Relaxed surfaces of LiNbO2 (P63/mmc)

Miller indices refer to the conventional cell with roughly a = 2.9 Å, c = 10.4 Å. A slab's termination, or an adsorbate's site, needn't be the most stable one. Unless it was free, the lattice is the bulk crystal's, which may come from another functional.

A (0001) slab (4 Li, 4 Nb and 8 O atoms), relaxed in r2SCAN with the first 8 atoms held:
16
Lattice="2.9033 0 0 -1.4516 2.5143 0 0 0 34.3678" pbc="T T F"
Li 0 0 12.608
O 0 1.676 13.894
Nb 1.452 0.838 15.218
O 0 1.676 16.541
Li 0 0 17.827
O 1.452 0.838 19.113
Nb 0 1.676 20.436
O 1.452 0.838 21.759
Li 0 0 7.476
O 1.452 0.838 8.59
Nb 0 1.676 9.967
O 1.452 0.838 11.29
Li 0 0 23.083
O 0 1.676 24.338
Nb 1.452 0.838 25.678
O 0 1.676 26.832
